Relaxed structures: P42/mnm GeO2(110) on P63/mmc MoS2(0001)

2 cells of GeO2(110) on 4 of MoS2(0001), with [001] along [1-100]; the film is strained by +2.1% and −4.4% in the plane and +1.8% along its normal. The learned potential PET-MAD placed the film on the substrate, for up to three pairs of terminations. DFT then relaxed up to 6 Å on each side of the interface, with the rest of the substrate held and the rest of the film rigid, and the same atoms of each slab alone.

The strained slab of P42/mnm GeO2(110) alone (24 Ge and 48 O atoms), relaxed in r2SCAN+rVV10:
72
Lattice="0 5.4989 0 -6.3495 0 0 0 0 32" pbc="T T F"
O -3.519 1.336 6.819
O -3.519 4.086 6.819
Ge -3.52 2.711 7.924
Ge -3.52 5.46 7.924
O -5.52 2.711 7.957
O -1.519 2.711 7.957
O -5.52 5.46 7.957
O -1.519 5.46 7.957
Ge -0.345 1.336 8.232
Ge -0.345 4.086 8.232
O -3.519 1.336 9.29
O -3.52 4.086 9.29
O -0.344 1.337 10.05
O -0.344 4.086 10.05
Ge -3.519 1.337 11.176
Ge -3.519 4.086 11.176
O -4.762 2.712 11.252
O -2.276 2.711 11.251
Ge -0.344 2.712 11.298
O -4.762 5.461 11.252
O -2.275 5.461 11.251
Ge -0.344 5.461 11.298
O -0.344 1.337 12.479
O -0.344 4.087 12.479
O -3.517 1.337 13.191
O -3.517 4.087 13.191
Ge -0.344 1.337 14.419
O -5.465 2.717 14.416
Ge -3.518 2.712 14.419
O -1.571 2.707 14.419
Ge -0.344 4.086 14.419
O -5.465 5.466 14.416
Ge -3.518 5.462 14.419
O -1.571 5.457 14.419
O -3.519 1.337 15.645
O -3.519 4.087 15.645
O -0.343 1.337 16.357
O -0.343 4.087 16.357
Ge -3.518 1.337 17.584
O -4.746 2.707 17.584
O -2.29 2.717 17.582
Ge -0.343 2.712 17.584
Ge -3.518 4.086 17.584
O -4.746 5.457 17.584
O -2.29 5.466 17.582
Ge -0.343 5.462 17.584
O -0.344 1.337 18.81
O -0.344 4.087 18.81
O -3.517 1.337 19.523
O -3.517 4.087 19.523
O -5.45 2.712 20.75
Ge -3.52 2.712 20.7
O -5.45 5.461 20.75
Ge -3.52 5.461 20.7
Ge -0.344 1.337 20.813
O -1.588 2.711 20.753
Ge -0.344 4.086 20.813
O -1.588 5.461 20.753
O -3.52 1.337 21.949
O -3.52 4.086 21.949
O -0.342 1.336 22.711
O -0.342 4.085 22.711
Ge -3.517 1.337 23.764
Ge -3.517 4.086 23.764
O -4.688 2.712 24.057
O -2.347 2.712 24.054
Ge -0.342 2.711 24.065
O -4.688 5.461 24.057
O -2.347 5.462 24.054
Ge -0.342 5.461 24.065
O -0.345 1.337 25.178
O -0.345 4.087 25.178
